Relaxed structures from a DFT study of randomly placed Sc vacancies in Al3Sc (Pm-3m); 12.0 per 100 lattice sites, or 48% of the Sc sites

They can include metastable forms, forms that only their symmetry keeps from distorting, and reference structures, such as a clean host or a free molecule. Many lattices were held, and may come from another functional. Learned potentials proposed many of the starting structures, and made any amorphous part.

A periodic cell (156 Al and 27 Sc atoms), relaxed in PBEsol with the lattice free:
183
Lattice="-0.0054 8.0051 -11.9812 0.019 11.9987 7.9815 16.065 0.0142 0.0167" pbc="T T T"
Sc 12.017 8.058 -11.936
Al 6.095 8.012 -9.974
Al 9.888 8.048 -9.986
Al 14.005 8.025 -9.961
Al 8.034 10.012 -9.952
Al 2.048 7.975 -9.934
Al 4.064 9.918 -9.896
Al 16.031 10.107 -9.887
Al 11.978 10.192 -9.935
Al 14.004 5.936 -7.995
Al 2.056 6.02 -7.975
Al 10.004 6.002 -8.035
Al 6.05 6.106 -7.999
Sc 12.008 8.039 -7.979
Sc 16.011 8.024 -8.007
Al 2.03 9.97 -7.976
Al 6.075 9.951 -7.978
Al 9.972 10.072 -7.999
Al 13.982 10.14 -7.979
Sc 4.02 12.002 -8.005
Al 13.978 13.977 -7.973
Al 6.103 13.982 -7.941
Al 10.072 13.974 -7.943
Al 12.029 5.941 -6.075
Al 16.056 5.958 -6.074
Al 9.95 8.047 -6.078
Al 16.039 10.101 -6.063
Al 1.953 12.016 -6.094
Al 16.019 13.966 -6.074
Al 6.103 16 -6.068
Al 8.021 6.005 -6.011
Al 4.055 6.12 -6.024
Al 2.056 7.995 -6.007
Al 6.063 8.016 -6.036
Al 14.025 8.047 -6.002
Al 4.05 9.868 -6.023
Al 8.04 10.059 -6.025
Al 12.011 10.159 -6.013
Al 6.145 11.999 -6.047
Al 10.043 12.041 -6.021
Al 14.006 12.053 -6.016
Al 12.023 13.949 -6.018
Al 8.103 13.958 -6.014
Al 4.058 14.143 -6.034
Al 2.041 15.995 -6.008
Al 10.107 15.971 -6.028
Al 13.915 15.966 -5.964
Al 6.134 3.986 -5.918
Sc 3.99 12.003 -4.086
Al 6.071 13.966 -4.059
Sc 0.018 4 -4.028
Sc 4.027 3.982 -4.018
Sc 12.036 3.989 -4.009
Al 9.967 5.928 -3.994
Al 6.073 6.008 -3.991
Al 14.046 6.009 -3.992
Al 2.079 6.095 -4.03
Sc 8.103 8.041 -3.953
Sc 12.033 8.027 -4
Sc 16.013 8.054 -3.978
Al 2.073 9.936 -4.021
Al 6.058 10.024 -4.043
Al 13.965 10.145 -3.97
Al 10.051 10.169 -4.01
Sc 0.034 12.033 -4.021
Al 10.152 13.917 -3.997
Al 13.893 13.993 -3.962
Al 2.082 14.08 -4.026
Sc 16.039 15.958 -3.957
Al 2.078 17.903 -3.995
Al 13.952 17.908 -3.964
Al 6.055 17.986 -4.037
Al 10.059 17.996 -3.975
Sc 16.047 19.988 -3.971
Sc 8.09 15.948 -3.936
Al 4.06 6.078 -2.052
Al 6.016 8.036 -2.056
Al 5.992 15.968 -2.085
Al 4.075 2.017 -1.981
Al 16.055 2.026 -1.971
Al 2.041 4.045 -2.005
Al 6.155 4.001 -1.984
Al 9.96 3.988 -1.969
Al 8.054 5.948 -1.971
Al 2.016 8.047 -1.963
Al 10.049 8.049 -1.979
Al 4.036 10.031 -2
Al 12.052 10.144 -1.961
Al 8.05 10.176 -1.99
Al 6.021 11.997 -2.046
Al 10.104 12.033 -2.012
Al 8.082 13.822 -1.998
Al 4.03 13.972 -2.019
Al 10.217 15.94 -1.976
Al 12.037 17.937 -1.954
Al 4.058 17.991 -2.002
Al 8.035 18.062 -1.997
Al 8.047 2.032 -1.937
Al 11.986 2.109 -1.897
Al 14.011 4.038 -1.936
Al 12.018 5.948 -1.921
Al 0.008 6.085 -1.945
Al 14.093 8.062 -1.888
Al 0.012 10.044 -1.859
Al 2.01 11.999 -1.936
Al 14.056 12.028 -1.936
Al 12.074 13.923 -1.916
Al 13.988 15.942 -1.919
Al 2.004 15.962 -1.948
Al 16.054 17.914 -1.912
Al 16.064 13.981 -1.832
Sc 8.022 15.972 -0.063
Al 2.024 2 0.03
Al 6.175 2.014 0.033
Al 13.967 2.121 0.049
Sc 0.047 4.022 0.001
Sc 4.051 4.01 0.044
Al 6.169 5.927 0.03
Al 14.013 6.008 0.038
Al 2.012 6.088 0.008
Sc 4.137 7.989 0.032
Sc 8.065 8.049 0.003
Sc 11.96 7.996 0.028
Al 2.068 10.062 -0.01
Al 14.019 10.066 0.004
Al 6.076 10.175 0.015
Al 10.029 10.18 0.028
Al 6.089 13.836 -0.027
Al 2.053 13.931 -0.019
Al 10.062 13.915 -0.021
Al 14.055 13.977 -0.014
Sc 4.12 15.978 0.009
Al 9.959 2.101 0.055
Al 9.998 5.871 0.055
Al 0.016 13.963 1.84
Al 16.063 10.051 1.854
Al 2.008 11.976 1.916
Al 14.056 12.003 1.913
Al 4.078 13.887 1.904
Al 12.043 13.97 1.853
Al 1.983 15.986 1.877
Al 14.059 15.974 1.867
Al 6.182 3.994 2.038
Al 16.04 6.063 1.995
Al 14.003 8.025 1.998
Al 2.016 8.055 1.965
Al 4.083 10.019 2.022
Al 11.997 10.043 2.017
Al 8.055 10.058 2.041
Al 10.01 12.033 2.034
Al 8.06 13.958 1.988
Al 10.04 15.942 1.954
Al 1.972 4.024 2.074
Al 9.951 4.018 2.056
Al 14.025 4.061 2.065
Al 11.997 5.918 2.061
Al 8.079 6.017 2.076
Al 4.089 6.093 2.107
Al 6.109 11.993 2.053
Al 6.118 8.037 2.172
Al 10.014 8.01 2.192
Al 2.007 6.044 3.995
Sc 16.025 8.056 3.975
Al 2.092 9.922 3.998
Al 13.945 9.943 4.012
Al 6.12 10.043 4.046
Sc 4.014 12.027 4.031
Sc 16.055 11.993 4.043
Sc 12.067 12.072 4.037
Al 2.024 13.991 3.958
Al 6.207 13.993 4.018
Al 9.892 13.994 4.011
Al 14.066 14.023 3.97
Al 9.995 10.035 4.052
Al 4.074 9.853 5.971
Al 12.004 9.949 5.995
Al 8.069 9.996 6.004
Al 16.037 9.963 6.02
Al 2.03 11.96 6
Al 6.191 11.989 6
Al 9.919 12.02 6.014
Al 14.024 12.011 6.025
Sc 4.038 12.008 7.964

A periodic cell (156 Al and 27 Sc atoms), relaxed in PBEsol with the lattice free:
183
Lattice="-12.0156 -7.9903 -4.0009 -8.0087 3.9895 12.0086 -4.0086 11.9992 -8.0188" pbc="T T T"
Al -13.977 3.984 -9.877
Al -11.98 5.994 -9.924
Al -10.095 8.002 -9.938
Al -13.917 2.046 -8.001
Al -13.937 6.018 -8.021
Al -9.965 6.024 -7.996
Al -6.142 9.993 -7.947
Al -11.954 -2.001 -6.166
Al -13.951 0.029 -6.177
Al -15.966 2.008 -6.213
Al -9.915 -0.016 -6.103
Al -11.953 2.005 -6.108
Al -17.996 3.975 -6.136
Al -13.872 4.028 -6.084
Al -10.098 4.035 -6.076
Al -15.963 5.908 -6.137
Al -11.967 6.044 -6.11
Al -13.89 7.99 -6.072
Al -8.085 6.075 -5.97
Al -10.017 8.006 -6.024
Al -6.047 11.955 -5.984
Al -6.093 8.042 -5.941
Al -8.026 10.022 -5.928
Al -4.008 10.016 -5.819
Al -13.982 -1.962 -4.065
Sc -15.997 0.042 -4.071
Al -17.99 2.015 -4.056
Al -13.875 2.07 -4.076
Al -13.841 6.051 -4.054
Sc -16.041 8.014 -4.082
Al -10.022 9.924 -4.053
Sc -11.988 -3.965 -3.96
Al -9.753 -1.999 -4.001
Sc -11.946 -0.041 -4.05
Al -6.176 1.886 -3.985
Al -9.994 1.98 -4.029
Sc -4.091 3.949 -4.013
Sc -15.948 3.996 -4.034
Sc -8.07 4.002 -3.977
Al -17.988 5.973 -4.038
Al -10.143 6.064 -4.043
Al -6.087 6.073 -4.006
Al -13.918 9.899 -4.042
Al -6.032 10.023 -4.04
Al -8.018 9.973 -2.165
Al -13.897 4.037 -2.1
Al -1.931 3.992 -2.087
Al -4.021 6.098 -2.139
Al -10.056 8.018 -2.052
Al -6.023 8.026 -2.14
Al -7.992 13.884 -2.114
Al -14.029 -3.985 -2.005
Al -9.854 -3.972 -1.975
Al -16.013 -1.911 -1.975
Al -17.967 0.037 -1.965
Al -13.983 0.017 -1.99
Al -9.915 -0.005 -1.965
Al -15.952 1.957 -1.972
Al -12.005 1.968 -1.995
Al -18.006 4.005 -1.968
Al -10.071 4.016 -1.998
Al -20.011 5.914 -1.95
Al -8.056 6.033 -2.009
Al -15.959 6.076 -1.98
Al -12.029 6.105 -1.996
Al -17.979 7.984 -1.953
Al -13.968 8 -2.024
Al -12.024 9.932 -1.982
Al -10.023 11.925 -2.046
Al -11.987 -6.086 -1.917
Al -11.968 -1.896 -1.927
Al -6.097 -0.037 -1.912
Al -4.038 1.92 -1.932
Al -8.043 1.984 -1.875
Al -6.102 3.99 -1.929
Al -16.017 9.921 -1.942
Al -7.977 -1.991 -1.838
Al -14.027 -6.09 -0.034
Sc -16.065 -4 -0.019
Sc -12.034 -3.984 -0.024
Al -9.972 -1.973 -0.012
Al -14.041 -1.869 -0.016
Al -14.03 1.875 -0.007
Al -6.017 1.928 0.006
Al -2.037 1.931 0.006
Al -18.01 2.04 0.046
Al -10.031 1.952 -0.03
Sc -15.973 4.019 -0.028
Sc -12.085 4.014 0.039
Sc -3.968 4.045 -0.041
Al -17.993 5.995 0.042
Al -6.062 5.989 -0.038
Al -10.063 6.053 -0.025
Al -14.034 6.185 0.007
Sc -23.971 7.976 0.008
Sc -20.049 7.955 -0.001
Sc -7.995 8.048 -0.003
Al -14.021 9.893 0.023
Al -18.052 9.99 0.03
Al -10.146 9.976 -0.034
Sc -7.981 11.959 -0.024
Al -10.061 13.895 -0.014
Al -5.949 -2.025 0.055
Al -21.948 5.882 0.063
Al -8.006 1.953 1.848
Al -7.962 -2.022 1.899
Al -12.009 -1.908 1.9
Al -5.984 -0.055 1.942
Al -9.975 -0.012 1.877
Al -12.04 1.898 1.916
Al -9.972 3.992 1.897
Al -6.084 3.974 1.877
Al -8.016 5.979 1.922
Al -10.089 8.058 1.947
Al -12.087 9.994 1.929
Al -14.026 -3.998 1.952
Al -16.02 -1.899 1.999
Al -17.974 0.037 2.04
Al -14.066 0.009 2
Al -16.025 1.939 2.016
Al -4.001 1.88 1.974
Al -16.033 6.062 2.037
Al -12.073 6.105 1.956
Al -16.054 9.95 2.024
Al -14.099 11.964 2.037
Al -10.061 11.958 1.978
Al -12.051 13.906 1.974
Al -19.995 2.1 2.101
Al -18.001 4.007 2.107
Al -14.145 4.008 2.111
Al -19.986 5.92 2.07
Al -17.985 7.999 2.08
Al -14.095 8.038 2.067
Al -8.016 10.075 2.06
Al -22.013 4.021 2.165
Al -5.964 1.902 3.935
Sc -15.994 -4.054 3.968
Al -17.969 -1.901 4.01
Al -14.093 -1.927 4.015
Sc -11.958 -0.033 4.022
Sc -8.041 -0.011 3.992
Al -21.992 1.999 4.01
Al -17.974 1.963 3.984
Al -14.127 1.956 3.993
Al -10.008 1.981 3.976
Sc -12.014 3.976 3.979
Sc -8.015 4 3.97
Al -17.993 6.012 3.997
Al -14.138 6.008 4.009
Al -10.026 6.02 3.99
Al -5.948 6.09 3.991
Sc -8.041 8.032 4.003
Al -14.169 10.018 4.027
Sc -12.037 12.003 4.049
Sc -11.999 8.042 4.083
Al -9.945 10.114 4.068
Al -16.05 1.965 5.909
Al -16.076 5.996 5.945
Al -14.159 8.018 5.94
Al -17.996 -4.031 6
Al -16.019 -1.952 5.983
Al -19.998 -1.943 5.955
Al -17.957 0.034 5.966
Al -14.142 -0.007 5.998
Al -8.019 1.921 6.039
Al -12.075 1.978 6.001
Al -14.199 3.98 5.958
Al -10.025 3.982 6.019
Al -6.014 3.984 5.991
Al -12.087 5.983 6.005
Al -9.961 -0.051 6.089
Al -8 6.077 6.079
Al -9.957 8.021 6.103
Al -12.062 10.102 6.138
Al -17.907 -1.923 8.044
Sc -12.085 0.021 8.001
Al -10.01 1.926 8.036
Al -14.269 2 8.039
Sc -12.093 3.97 7.992
Sc -7.995 3.967 8.025
Al -10.001 6.003 8.029
Al -12.077 1.981 10.121
Al -10.099 3.953 10.095

A periodic cell (156 Al and 27 Sc atoms), relaxed in PBEsol with the lattice free:
183
Lattice="-3.9951 11.9969 0.0057 -0.0057 -0.0094 -16.0171 -15.973 -3.9964 -0.008" pbc="T T T"
Al -10.008 -2.036 -16
Sc -15.959 0.051 -15.999
Al -13.856 2.019 -15.97
Al -2.178 2.142 -15.989
Al -10.096 2.154 -15.953
Al -5.808 2.308 -15.969
Sc -16.053 3.962 -16.013
Al -2.11 5.841 -15.979
Al -13.958 5.964 -15.995
Sc -7.95 7.94 -16.009
Al -9.954 10 -15.989
Al -5.985 10.022 -15.987
Al -6.005 5.728 -15.941
Al -9.933 5.781 -15.931
Sc -4.024 7.903 -15.927
Al -5.857 0.09 -14.302
Al -7.976 1.81 -14.293
Al -10.045 0.013 -14.185
Al -2.137 0.066 -14.184
Al -16.01 -2.135 -14.095
Al -11.96 -2.028 -14.138
Al -7.952 -1.866 -14.126
Al -15.958 6.085 -14.098
Al -17.946 8.045 -14.084
Al -4.04 10.167 -14.068
Al -13.962 -0.028 -14.01
Al -17.994 4.003 -14.015
Al -13.9 3.995 -14.007
Al -11.907 5.847 -14.002
Al -13.874 8.01 -13.998
Al -8.054 9.948 -13.973
Al -15.956 1.946 -13.933
Al -11.904 2.128 -13.937
Al -1.915 3.938 -13.857
Al -4.062 5.757 -13.917
Al -8.047 6.027 -13.886
Al -10.068 7.978 -13.865
Al -6.08 7.967 -13.926
Al -4.051 2.268 -13.848
Al -9.784 3.937 -13.832
Al -6.266 3.952 -13.788
Al -14.12 -2.068 -12.066
Al -9.759 -1.946 -12.051
Sc -4.065 -0.021 -12.054
Al -6.245 1.834 -12.088
Al -9.747 1.856 -12.076
Al -1.899 1.87 -12.055
Sc -4.008 8.051 -12.077
Sc -11.963 -0.074 -12.017
Al -13.96 1.994 -12.043
Sc -16.017 4.064 -12.026
Al -13.839 5.996 -12.039
Al -10.046 6.015 -12.003
Al -6.045 6.018 -12.006
Al -2.029 5.962 -12.019
Al -18.071 6.146 -12.04
Sc -15.907 8.016 -12.014
Al -10.168 10.01 -12.007
Al -5.98 10.077 -12.043
Al -11.906 2.05 -10.16
Al -4.047 2.023 -10.153
Al -1.979 3.94 -10.185
Al -9.901 3.966 -10.199
Al -6.08 3.965 -10.203
Al -14.083 -0.033 -10.129
Al -16.025 1.951 -10.122
Al -13.91 4.009 -10.11
Al -4.011 5.946 -10.113
Al -11.945 5.993 -10.068
Al -8.017 5.992 -10.144
Al -10.082 8.006 -10.077
Al -8.045 9.936 -10.086
Al -16.045 -2.091 -10.037
Al -11.964 -2.019 -10.03
Al -9.874 -0.026 -10.027
Al -6.014 -0.031 -9.973
Al -2.063 -0.017 -9.983
Al -7.952 1.921 -9.966
Al -18.105 4.042 -9.967
Al -15.962 6.032 -10.028
Al -18.049 8.004 -10.024
Al -13.803 8.017 -10.038
Al -5.969 8.023 -10.03
Al -4.042 10.095 -10.001
Al -7.944 -1.98 -9.915
Al -14.008 1.994 -8.064
Sc -3.995 3.939 -8.091
Al -10.047 6.063 -8.069
Al -5.885 6.053 -8.051
Al -14.103 -2.076 -8.03
Al -9.889 -1.991 -8.01
Sc -16.019 0.046 -8.037
Sc -12.033 -0.014 -8.046
Al -9.896 1.909 -8.048
Al -5.971 1.877 -8.041
Al -2.01 1.859 -8.039
Sc -11.956 3.938 -8.031
Sc -16.011 4.01 -8.043
Sc -7.967 4.038 -7.996
Al -18.112 6.047 -8.018
Al -13.896 6.061 -8.04
Al -2.123 6.058 -8.022
Sc -15.976 8.014 -8.011
Sc -7.956 7.973 -8.021
Al -9.988 10.048 -8.016
Al -5.942 10.051 -8.014
Al -7.958 -1.954 -6.074
Al -9.924 -0.021 -6.056
Al -5.985 -0.013 -6.057
Al -7.94 1.906 -6.073
Al -11.971 6.048 -6.064
Al -13.898 8.027 -6.066
Al -10.027 8.027 -6.076
Al -4.022 10.041 -6.058
Al -7.947 10.07 -6.084
Al -16.04 -2.042 -6.032
Al -12.012 -2.004 -6.012
Al -1.953 -0.01 -6.019
Al -12.002 1.961 -6.015
Al -3.949 1.976 -6.003
Al -18.139 4.017 -6.008
Al -14.007 3.994 -6.022
Al -9.973 3.985 -6.038
Al -5.887 3.99 -5.978
Al -16.017 6.012 -6.021
Al -7.938 6.023 -6.008
Al -3.977 5.979 -6.008
Al -18.1 7.997 -5.986
Al -5.832 8.025 -5.99
Al -14.103 -0.028 -5.943
Al -16.055 1.962 -5.945
Al -2.01 3.979 -5.883
Sc -7.98 3.969 -4.059
Al -14.16 -2.057 -3.97
Al -9.973 -1.983 -3.955
Sc -11.995 -0.033 -4.014
Sc -4.002 -0.036 -3.986
Al -14.055 1.939 -3.996
Al -9.984 1.979 -3.958
Al -1.887 1.962 -3.977
Al -5.9 2.055 -3.981
Sc -11.985 3.985 -4.027
Sc -16.003 4.052 -3.99
Al -18.161 6.05 -3.99
Al -13.971 6.006 -3.984
Al -9.964 5.989 -4.003
Al -5.84 6.006 -4.017
Al -2.105 5.996 -4.019
Sc -15.955 7.997 -4.013
Sc -7.963 8.029 -3.974
Al -9.981 10.03 -3.961
Al -5.816 10.04 -3.981
Sc -7.977 0.038 -3.898
Sc -11.963 8.013 -3.941
Al -15.996 1.956 -2.054
Al -18.114 4.008 -2.067
Al -5.937 4.015 -2.062
Al -1.948 3.971 -2.108
Al -5.847 7.975 -2.069
Al -14 -0.03 -1.999
Al -3.939 2.119 -2.043
Al -3.993 5.894 -1.992
Al -17.993 8.024 -1.955
Al -9.948 7.964 -1.959
Al -16.008 -2.088 -1.899
Al -12.007 -1.99 -1.886
Al -7.972 -1.904 -1.853
Al -2.029 0.051 -1.869
Al -11.993 1.991 -1.919
Al -13.935 3.967 -1.918
Al -9.964 3.968 -1.943
Al -11.944 5.892 -1.909
Al -7.939 5.874 -1.923
Al -16.024 6.071 -1.906
Al -14.034 8.002 -1.895
Al -7.944 10.072 -1.894
Al -4.014 10.083 -1.919
Al -10.021 0.034 -1.802
Al -5.929 0.1 -1.778
Al -7.95 2.033 -1.761
Al -13.958 -2.016 -0.006
Al -18.025 6.084 -0.002
Sc -11.914 7.939 -0.01
